Relaxed crystal structures

AgVO3 (C2/c), relaxed in r2SCAN:
{"group": "C2/c", "cell": {"a": 7.204, "b": 8.825, "c": 10.007, "beta": 108.45}, "sites": [["Ag", "8f", 0.8729, 0.8174, 0.118], ["V", "8f", 0.6318, 0.848, 0.3913], ["O", "8f", 0.6345, 0.8279, 0.2054], ["O", "8f", 0.8838, 0.7604, 0.4546], ["O", "8f", 0.3282, 0.9755, 0.5674]]}

NaVO3 (C2/c), relaxed in r2SCAN:
{"group": "C2/c", "cell": {"a": 6.45, "b": 8.062, "c": 9.439, "beta": 108.14}, "sites": [["Na", "8f", 0.9196, 0.8669, 0.1096], ["V", "8f", 0.6227, 0.8913, 0.4143], ["O", "8f", 0.6919, 0.875, 0.254], ["O", "8f", 0.8772, 0.8596, 0.548], ["O", "8f", 0.4162, 0.9008, 0.5591]]}

KVO3 (C2/c), relaxed in r2SCAN:
{"group": "C2/c", "cell": {"a": 6.892, "b": 8.075, "c": 10.806, "beta": 94.05}, "sites": [["K", "8f", 1.0092, 0.883, 0.1126], ["V", "8f", 0.4915, 0.9151, 0.3865], ["O", "8f", 0.676, 0.9542, 0.2351], ["O", "8f", 0.9364, 0.7765, 0.6053], ["O", "8f", 0.3497, 0.9332, 0.5241]]}
